Relaxed structures from a DFT study of interstitial Mg at the threading edge (a-type) dislocation in GaN (P63mc)

They can include metastable forms and reference structures, such as a clean host or a free molecule. Learned potentials proposed many of the starting structures, and made any amorphous part.

The defect in the dipole's cell (Ga340MgN340), relaxed in r2SCAN:
681
Lattice="27.1054 0 -0.0001 1.511 27.6512 -0.0001 0 0 10.3674" pbc="T T T"
Ga 19.527 1.548 0
Ga 16.192 1.606 0
Ga 22.866 1.605 0
Ga 12.818 1.771 0.001
Ga 26.255 1.762 0
Ga 2.561 1.944 0
Ga 9.426 1.949 0
Ga 4.124 4.738 0
Ga 7.867 4.752 0.001
Ga 17.973 9.799 -0.001
Ga 21.073 9.771 -0.001
Ga 24.163 9.85 0
Ga 14.905 9.926 0
Ga 27.196 10.039 0
Ga 11.891 10.117 -0.001
Ga 2.904 15.966 0
Ga 5.97 16.048 0
Ga 9.039 16.006 0.001
Ga 1.31 18.682 0.001
Ga 10.598 18.743 0.002
Ga 4.393 18.794 0.002
Ga 7.502 18.812 0.002
Ga 23.633 21.178 0
Ga 26.678 21.367 0.003
Ga 2.723 21.502 0.002
Ga 9.091 21.548 0.002
Ga 12.252 21.458 0.004
Ga 5.907 21.564 0.002
Ga 21 23.711 0.014
Ga 17.522 23.935 0.005
Ga 24.595 23.947 0.005
Ga 14.123 24.088 0.002
Ga 27.989 24.129 0.002
Ga 10.795 24.239 0.001
Ga 4.216 24.259 0.001
Ga 7.508 24.296 0.001
Ga 19.351 26.489 0.001
Ga 22.735 26.496 0.004
Ga 15.929 26.671 0.005
Ga 26.16 26.681 0.003
Ga 12.547 26.845 0.002
Ga 2.459 26.859 0.002
Ga 5.842 27.006 0
Ga 9.175 27.001 0
Ga 20.954 20.395 0.322
N 17.976 9.808 1.944
N 21.077 9.777 1.943
N 14.904 9.941 1.946
N 24.169 9.858 1.943
N 11.876 10.133 1.944
N 27.21 10.052 1.942
N 3.034 10.373 1.923
N 8.941 10.411 1.923
N 5.987 10.645 1.899
N 19.523 12.555 1.934
N 22.572 12.581 1.933
N 16.497 12.69 1.94
N 25.581 12.774 1.938
N 13.503 12.9 1.943
N 1.435 13.063 1.935
N 10.529 13.126 1.937
N 4.437 13.288 1.929
N 7.524 13.307 1.929
N 21.034 15.285 1.91
N 18.037 15.412 1.93
N 24.022 15.473 1.93
N 15.071 15.666 1.941
N 26.976 15.779 1.938
N 12.078 15.869 1.941
N 2.888 15.986 1.939
N 9.052 16.025 1.94
N 5.968 16.064 1.939
N 19.574 18.073 1.916
N 22.473 18.11 1.91
N 16.673 18.424 1.936
N 25.373 18.497 1.934
N 13.662 18.614 1.941
N 1.298 18.696 1.943
N 4.389 18.801 1.946
N 7.506 18.82 1.946
N 10.608 18.755 1.946
N 19.526 1.523 1.966
N 16.196 1.579 1.967
N 22.863 1.573 1.966
N 12.817 1.745 1.966
N 26.257 1.732 1.965
N 2.565 1.918 1.967
N 9.421 1.927 1.968
N 5.997 2.093 1.974
N 17.885 4.271 1.96
N 21.166 4.26 1.96
N 24.474 4.335 1.961
N 14.59 4.364 1.962
N 0.732 4.498 1.963
N 11.243 4.531 1.964
N 4.17 4.71 1.972
N 7.819 4.725 1.973
N 19.525 7.004 1.953
N 22.733 7.029 1.953
N 16.325 7.066 1.954
N 25.954 7.144 1.953
N 13.121 7.202 1.955
N 2.092 7.36 1.951
N 9.892 7.406 1.953
N 5.211 7.793 1.95
N 6.779 7.803 1.951
N 18.514 21.154 2.043
N 23.537 21.179 1.961
N 15.425 21.304 1.957
N 26.637 21.356 1.957
N 2.709 21.494 1.954
N 9.098 21.544 1.955
N 12.275 21.454 1.956
N 5.906 21.558 1.954
N 21.045 23.614 1.992
N 17.49 23.889 1.972
N 24.593 23.908 1.97
N 14.115 24.07 1.962
N 27.984 24.096 1.962
N 4.212 24.236 1.961
N 10.796 24.22 1.962
N 7.507 24.279 1.961
N 19.355 26.447 1.973
N 22.726 26.453 1.976
N 15.933 26.638 1.97
N 26.157 26.643 1.968
N 2.455 26.826 1.965
N 12.548 26.82 1.966
N 5.836 26.978 1.967
N 9.178 26.976 1.967
Ga 19.748 19.867 2.539
Ga 22.252 19.908 2.504
Ga 17.855 0.663 2.593
Ga 21.198 0.666 2.594
Ga 14.471 0.825 2.595
Ga 24.594 0.83 2.595
Ga 0.896 1.01 2.595
Ga 11.083 1.006 2.595
Ga 4.312 1.179 2.592
Ga 7.681 1.178 2.592
Ga 16.221 3.429 2.592
Ga 19.523 3.373 2.593
Ga 22.833 3.42 2.592
Ga 12.883 3.585 2.593
Ga 26.188 3.569 2.593
Ga 2.486 3.756 2.597
Ga 9.499 3.769 2.597
Ga 5.997 3.97 2.598
Ga 17.91 6.115 2.592
Ga 21.136 6.103 2.592
Ga 14.688 6.208 2.592
Ga 24.374 6.176 2.591
Ga 0.529 6.333 2.591
Ga 11.449 6.371 2.591
Ga 3.818 6.532 2.592
Ga 8.174 6.55 2.593
Ga 19.519 8.843 2.593
Ga 16.401 8.907 2.594
Ga 22.649 8.866 2.593
Ga 13.322 9.046 2.595
Ga 25.756 8.979 2.595
Ga 1.7 9.184 2.596
Ga 10.289 9.238 2.596
Ga 4.61 9.549 2.589
Ga 7.377 9.565 2.589
Ga 17.976 11.639 2.592
Ga 21.055 11.604 2.591
Ga 24.13 11.688 2.592
Ga 14.939 11.784 2.593
Ga 27.152 11.893 2.591
Ga 11.94 11.985 2.591
Ga 3.007 12.193 2.591
Ga 8.97 12.232 2.591
Ga 5.987 12.4 2.591
Ga 19.506 14.368 2.586
Ga 22.573 14.393 2.587
Ga 16.485 14.522 2.59
Ga 25.586 14.603 2.59
Ga 13.512 14.75 2.59
Ga 1.441 14.893 2.59
Ga 10.522 14.958 2.591
Ga 4.448 15.091 2.593
Ga 7.504 15.111 2.593
Ga 21.032 17.06 2.585
Ga 18.023 17.227 2.585
Ga 24.03 17.285 2.588
Ga 15.106 17.517 2.583
Ga 26.952 17.615 2.588
Ga 12.097 17.708 2.59
Ga 2.872 17.808 2.593
Ga 9.044 17.848 2.593
Ga 5.954 17.884 2.593
Ga 16.902 20.257 2.612
Ga 25.16 20.314 2.609
Ga 13.807 20.446 2.592
Ga 1.163 20.519 2.596
Ga 4.327 20.628 2.593
Ga 7.501 20.648 2.593
Ga 10.666 20.584 2.593
Ga 19.111 22.898 2.62
Ga 22.943 22.95 2.593
Ga 15.735 23.119 2.584
Ga 26.352 23.17 2.59
Ga 2.584 23.321 2.591
Ga 12.416 23.283 2.59
Ga 5.872 23.391 2.591
Ga 9.139 23.377 2.591
Ga 21.038 25.529 2.595
Ga 17.592 25.718 2.598
Ga 24.49 25.739 2.597
Ga 14.197 25.899 2.595
Ga 27.903 25.925 2.595
Ga 4.178 26.073 2.592
Ga 7.508 26.119 2.592
Ga 10.832 26.058 2.593
N 21.825 19.892 4.44
N 17.915 6.12 4.545
N 21.129 6.109 4.545
N 14.712 6.209 4.544
N 24.348 6.181 4.544
N 0.447 6.325 4.54
N 11.534 6.359 4.541
N 3.56 6.49 4.52
N 8.437 6.507 4.521
N 19.517 8.838 4.537
N 16.404 8.898 4.537
N 22.643 8.862 4.537
N 13.339 9.031 4.536
N 25.739 8.969 4.535
N 1.66 9.166 4.53
N 10.33 9.214 4.532
N 4.537 9.535 4.5
N 7.451 9.549 4.501
N 17.969 11.626 4.531
N 21.056 11.595 4.53
N 24.137 11.675 4.53
N 14.934 11.77 4.534
N 27.156 11.88 4.531
N 11.936 11.965 4.534
N 3.002 12.188 4.522
N 8.975 12.225 4.523
N 5.987 12.364 4.511
N 19.501 14.35 4.518
N 22.584 14.376 4.519
N 16.485 14.515 4.527
N 25.59 14.598 4.527
N 13.505 14.73 4.534
N 1.446 14.884 4.529
N 10.514 14.946 4.531
N 4.453 15.075 4.527
N 7.496 15.094 4.527
N 21.039 17.025 4.5
N 18.074 17.239 4.511
N 23.994 17.298 4.514
N 15.125 17.499 4.529
N 26.932 17.607 4.531
N 12.102 17.696 4.537
N 2.864 17.8 4.535
N 9.04 17.838 4.537
N 5.949 17.877 4.536
N 20.237 19.872 4.458
N 13.869 20.439 4.546
N 28.205 20.517 4.548
N 4.306 20.63 4.546
N 10.683 20.583 4.547
N 7.499 20.65 4.545
N 17.85 0.688 4.561
N 21.202 0.693 4.561
N 14.472 0.849 4.559
N 24.591 0.856 4.557
N 0.892 1.037 4.558
N 11.085 1.03 4.559
N 4.316 1.211 4.562
N 7.676 1.209 4.563
N 16.221 3.446 4.554
N 19.523 3.389 4.554
N 22.831 3.44 4.553
N 12.891 3.6 4.554
N 26.179 3.588 4.553
N 2.471 3.77 4.56
N 9.513 3.78 4.561
N 5.996 4.03 4.573
N 17.086 20.23 4.569
N 24.97 20.302 4.554
N 19.201 22.943 4.593
N 22.882 22.959 4.565
N 15.769 23.128 4.554
N 26.321 23.177 4.555
N 2.57 23.334 4.553
N 12.428 23.293 4.554
N 5.867 23.403 4.551
N 9.14 23.388 4.552
N 21.039 25.57 4.572
N 17.6 25.739 4.566
N 24.481 25.758 4.563
N 14.202 25.92 4.559
N 27.896 25.947 4.558
N 4.177 26.098 4.557
N 7.507 26.139 4.556
N 10.83 26.081 4.558
Ga 4.884 7.712 5.085
Ga 7.11 7.725 5.087
Ga 19.524 1.546 5.184
Ga 16.192 1.605 5.185
Ga 22.864 1.601 5.184
Ga 12.82 1.766 5.185
Ga 26.253 1.758 5.184
Ga 2.56 1.941 5.184
Ga 9.427 1.947 5.184
Ga 5.997 2.126 5.181
Ga 17.885 4.285 5.182
Ga 21.164 4.276 5.182
Ga 14.595 4.378 5.18
Ga 24.466 4.353 5.18
Ga 0.712 4.511 5.178
Ga 11.264 4.541 5.178
Ga 4.124 4.737 5.184
Ga 7.867 4.751 5.185
Ga 19.523 7.009 5.181
Ga 22.719 7.034 5.181
Ga 16.336 7.068 5.181
Ga 25.909 7.146 5.179
Ga 13.168 7.201 5.178
Ga 1.945 7.352 5.179
Ga 10.042 7.394 5.179
Ga 17.973 9.802 5.183
Ga 21.073 9.772 5.183
Ga 14.909 9.933 5.183
Ga 24.163 9.851 5.184
Ga 27.193 10.044 5.183
Ga 11.893 10.12 5.183
Ga 3.012 10.372 5.178
Ga 8.967 10.408 5.178
Ga 5.989 10.569 5.167
Ga 19.516 12.543 5.183
Ga 22.577 12.568 5.184
Ga 16.491 12.683 5.182
Ga 25.587 12.764 5.182
Ga 13.495 12.884 5.182
Ga 1.444 13.053 5.181
Ga 10.523 13.114 5.182
Ga 4.451 13.26 5.181
Ga 7.513 13.279 5.182
Ga 21.034 15.261 5.189
Ga 18.043 15.413 5.179
Ga 24.019 15.467 5.18
Ga 15.065 15.651 5.181
Ga 26.985 15.764 5.183
Ga 12.072 15.853 5.184
Ga 2.898 15.969 5.185
Ga 5.969 16.05 5.184
Ga 9.042 16.007 5.185
Ga 19.633 18.092 5.182
Ga 22.419 18.122 5.181
Ga 16.705 18.396 5.19
Ga 25.344 18.474 5.192
Ga 13.683 18.595 5.187
Ga 1.283 18.681 5.188
Ga 10.613 18.741 5.187
Ga 4.383 18.793 5.186
Ga 7.504 18.812 5.186
Ga 18.796 21.119 5.205
Ga 23.251 21.147 5.191
Ga 15.533 21.287 5.183
Ga 26.538 21.344 5.183
Ga 12.315 21.447 5.184
Ga 2.676 21.494 5.184
Ga 9.108 21.543 5.185
Ga 5.898 21.561 5.185
Ga 21.036 23.693 5.207
Ga 17.51 23.896 5.203
Ga 24.568 23.919 5.194
Ga 14.133 24.076 5.188
Ga 27.969 24.11 5.186
Ga 10.802 24.231 5.185
Ga 4.208 24.251 5.185
Ga 7.508 24.291 5.184
Ga 19.347 26.483 5.189
Ga 22.726 26.49 5.187
Ga 15.936 26.66 5.189
Ga 26.152 26.671 5.188
Ga 12.55 26.84 5.186
Ga 2.453 26.851 5.186
Ga 5.84 27.001 5.184
Ga 9.176 26.997 5.184
N 19.526 1.524 7.15
N 22.863 1.573 7.15
N 12.818 1.744 7.149
N 26.257 1.731 7.148
N 17.885 4.271 7.144
N 21.167 4.261 7.143
N 24.474 4.336 7.144
N 14.59 4.364 7.145
N 0.732 4.498 7.147
N 11.243 4.531 7.148
N 19.525 7.005 7.137
N 22.733 7.03 7.137
N 16.325 7.066 7.137
N 25.954 7.145 7.137
N 13.121 7.202 7.139
N 2.092 7.36 7.135
N 9.892 7.405 7.136
N 5.211 7.793 7.133
N 6.779 7.803 7.135
N 17.977 9.81 7.128
N 21.077 9.779 7.127
N 14.904 9.941 7.129
N 24.168 9.86 7.127
N 11.876 10.133 7.128
N 27.209 10.052 7.125
N 3.034 10.373 7.106
N 8.941 10.411 7.107
N 5.987 10.645 7.083
N 19.524 12.559 7.119
N 22.571 12.586 7.118
N 16.497 12.69 7.121
N 25.581 12.775 7.12
N 13.503 12.9 7.126
N 1.435 13.063 7.119
N 10.529 13.126 7.121
N 4.437 13.288 7.112
N 7.524 13.307 7.112
N 21.033 15.302 7.109
N 18.037 15.414 7.107
N 24.022 15.476 7.109
N 15.069 15.665 7.123
N 26.978 15.78 7.122
N 12.078 15.869 7.125
N 2.888 15.986 7.122
N 9.052 16.025 7.123
N 5.968 16.064 7.123
N 19.559 18.114 7.083
N 22.482 18.152 7.088
N 16.665 18.408 7.113
N 25.379 18.494 7.123
N 13.663 18.613 7.127
N 1.298 18.695 7.126
N 4.389 18.801 7.128
N 7.506 18.82 7.129
N 10.608 18.754 7.128
N 18.559 21.137 7.125
N 23.475 21.158 7.109
N 15.435 21.308 7.115
N 26.621 21.355 7.121
N 2.704 21.493 7.132
N 9.1 21.544 7.135
N 12.281 21.453 7.13
N 5.904 21.558 7.135
N 14.118 24.067 7.148
N 27.981 24.093 7.145
N 4.211 24.235 7.144
N 10.797 24.219 7.145
N 7.507 24.278 7.144
N 2.455 26.825 7.148
N 12.549 26.819 7.149
N 5.836 26.978 7.15
N 16.196 1.58 7.151
N 2.565 1.917 7.151
N 9.422 1.927 7.152
N 5.997 2.093 7.158
N 4.17 4.71 7.155
N 7.819 4.725 7.156
N 21.06 23.626 7.178
N 17.492 23.88 7.163
N 24.588 23.899 7.157
N 19.356 26.448 7.16
N 22.727 26.456 7.158
N 15.935 26.637 7.152
N 26.155 26.641 7.151
N 9.178 26.976 7.15
Ga 21.028 17.107 7.748
Ga 17.855 0.663 7.777
Ga 21.199 0.667 7.778
Ga 14.471 0.824 7.778
Ga 24.593 0.829 7.777
Ga 0.896 1.01 7.778
Ga 11.084 1.006 7.778
Ga 4.312 1.179 7.775
Ga 7.681 1.178 7.775
Ga 16.221 3.43 7.776
Ga 19.523 3.373 7.776
Ga 22.833 3.421 7.776
Ga 12.882 3.585 7.777
Ga 26.188 3.569 7.776
Ga 2.486 3.756 7.78
Ga 9.499 3.769 7.78
Ga 5.997 3.97 7.781
Ga 17.91 6.115 7.776
Ga 21.136 6.103 7.775
Ga 14.688 6.208 7.775
Ga 24.374 6.176 7.775
Ga 0.529 6.334 7.774
Ga 11.449 6.371 7.774
Ga 3.818 6.532 7.775
Ga 8.175 6.55 7.776
Ga 19.52 8.844 7.776
Ga 16.401 8.908 7.777
Ga 22.649 8.867 7.777
Ga 13.322 9.046 7.778
Ga 25.755 8.98 7.778
Ga 1.699 9.184 7.779
Ga 10.289 9.237 7.779
Ga 4.61 9.549 7.772
Ga 7.377 9.564 7.772
Ga 17.976 11.642 7.775
Ga 21.056 11.607 7.774
Ga 24.129 11.691 7.775
Ga 14.939 11.784 7.775
Ga 27.151 11.893 7.774
Ga 11.94 11.984 7.775
Ga 3.007 12.192 7.774
Ga 8.969 12.232 7.775
Ga 5.987 12.4 7.774
Ga 19.505 14.376 7.771
Ga 22.573 14.403 7.771
Ga 16.486 14.524 7.77
Ga 25.584 14.605 7.77
Ga 13.511 14.748 7.773
Ga 1.442 14.893 7.774
Ga 10.521 14.958 7.775
Ga 4.448 15.091 7.777
Ga 7.504 15.111 7.777
Ga 18.035 17.236 7.76
Ga 24.017 17.296 7.758
Ga 15.102 17.512 7.779
Ga 26.954 17.614 7.777
Ga 12.096 17.708 7.775
Ga 2.873 17.808 7.777
Ga 9.043 17.848 7.776
Ga 5.954 17.884 7.776
Ga 19.861 19.92 7.798
Ga 22.141 19.966 7.769
Ga 16.898 20.237 7.772
Ga 25.131 20.318 7.755
Ga 13.813 20.449 7.77
Ga 1.154 20.521 7.767
Ga 4.324 20.629 7.772
Ga 7.501 20.649 7.773
Ga 10.668 20.586 7.772
Ga 19.146 22.905 7.806
Ga 22.939 22.924 7.79
Ga 15.739 23.112 7.776
Ga 26.352 23.165 7.773
Ga 2.583 23.32 7.772
Ga 12.417 23.28 7.772
Ga 5.872 23.39 7.773
Ga 9.139 23.376 7.774
Ga 21.043 25.531 7.78
Ga 17.593 25.714 7.778
Ga 24.489 25.734 7.775
Ga 14.198 25.898 7.776
Ga 27.902 25.923 7.775
Ga 4.178 26.073 7.775
Ga 7.508 26.119 7.774
Ga 10.833 26.058 7.775
N 17.853 0.693 9.745
N 21.206 0.699 9.745
N 14.468 0.857 9.742
N 24.595 0.863 9.74
N 0.895 1.042 9.741
N 11.083 1.033 9.742
N 4.317 1.215 9.746
N 7.675 1.212 9.746
N 16.221 3.448 9.737
N 19.523 3.391 9.737
N 22.832 3.443 9.737
N 12.889 3.602 9.737
N 26.18 3.591 9.736
N 2.472 3.772 9.744
N 9.512 3.781 9.745
N 17.915 6.12 9.729
N 21.13 6.11 9.729
N 14.712 6.208 9.728
N 24.349 6.182 9.727
N 0.447 6.325 9.723
N 11.533 6.358 9.725
N 3.561 6.49 9.704
N 8.436 6.507 9.705
N 19.518 8.837 9.721
N 16.404 8.896 9.721
N 22.643 8.861 9.72
N 13.337 9.026 9.72
N 25.739 8.968 9.718
N 1.662 9.163 9.714
N 10.328 9.212 9.716
N 4.538 9.533 9.684
N 7.451 9.548 9.685
N 17.968 11.623 9.714
N 21.056 11.594 9.713
N 24.137 11.674 9.714
N 14.925 11.757 9.716
N 27.162 11.871 9.714
N 11.931 11.958 9.718
N 3.006 12.184 9.705
N 8.973 12.223 9.706
N 5.987 12.362 9.694
N 19.497 14.35 9.704
N 22.588 14.378 9.704
N 16.458 14.482 9.708
N 25.611 14.575 9.708
N 13.487 14.715 9.717
N 1.457 14.877 9.712
N 10.507 14.941 9.715
N 4.457 15.072 9.71
N 7.495 15.091 9.711
N 21.035 17.059 9.678
N 17.98 17.165 9.689
N 24.068 17.245 9.69
N 15.067 17.463 9.719
N 26.971 17.595 9.717
N 12.075 17.688 9.719
N 2.883 17.794 9.718
N 9.031 17.835 9.719
N 5.953 17.874 9.719
N 19.549 19.776 9.706
N 22.454 19.867 9.726
N 16.733 20.175 9.673
N 25.232 20.316 9.707
N 13.746 20.441 9.724
N 1.189 20.519 9.722
N 4.332 20.63 9.726
N 7.494 20.649 9.726
N 10.643 20.583 9.726
N 19.21 23.013 9.747
N 15.755 23.13 9.75
N 26.356 23.192 9.743
N 2.585 23.342 9.737
N 12.414 23.301 9.738
N 5.871 23.407 9.735
N 9.136 23.392 9.735
N 17.591 25.768 9.745
N 24.494 25.776 9.742
N 14.197 25.928 9.742
N 27.905 25.96 9.74
N 4.181 26.104 9.74
N 7.507 26.143 9.739
N 10.826 26.087 9.741
N 5.996 4.031 9.757
N 22.953 22.943 9.763
N 21.058 25.585 9.757
Ga 4.884 7.711 10.269
Ga 7.11 7.724 10.271
Ga 19.521 18.011 10.347
Ga 22.506 18.055 10.347
Ga 16.64 18.397 10.346
Ga 5.998 2.128 10.365
Ga 17.885 4.286 10.365
Ga 21.164 4.277 10.365
Ga 14.595 4.378 10.364
Ga 24.467 4.354 10.364
Ga 0.713 4.513 10.361
Ga 11.263 4.541 10.362
Ga 19.523 7.008 10.365
Ga 22.719 7.034 10.364
Ga 16.336 7.066 10.364
Ga 25.91 7.146 10.362
Ga 13.166 7.198 10.362
Ga 1.946 7.351 10.363
Ga 10.041 7.394 10.363
Ga 3.013 10.37 10.362
Ga 8.967 10.407 10.362
Ga 5.989 10.568 10.35
Ga 19.517 12.541 10.365
Ga 22.576 12.568 10.366
Ga 16.481 12.664 10.366
Ga 25.595 12.751 10.366
Ga 13.489 12.875 10.365
Ga 1.447 13.049 10.364
Ga 10.521 13.112 10.365
Ga 4.453 13.258 10.365
Ga 7.512 13.278 10.365
Ga 21.034 15.274 10.353
Ga 18.009 15.373 10.363
Ga 24.046 15.438 10.364
Ga 15.047 15.633 10.363
Ga 12.063 15.849 10.366
Ga 26.996 15.757 10.364
Ga 25.392 18.476 10.358
Ga 13.65 18.594 10.362
Mg 18.341 21.183 10.355
Ga 15.382 21.28 10.362
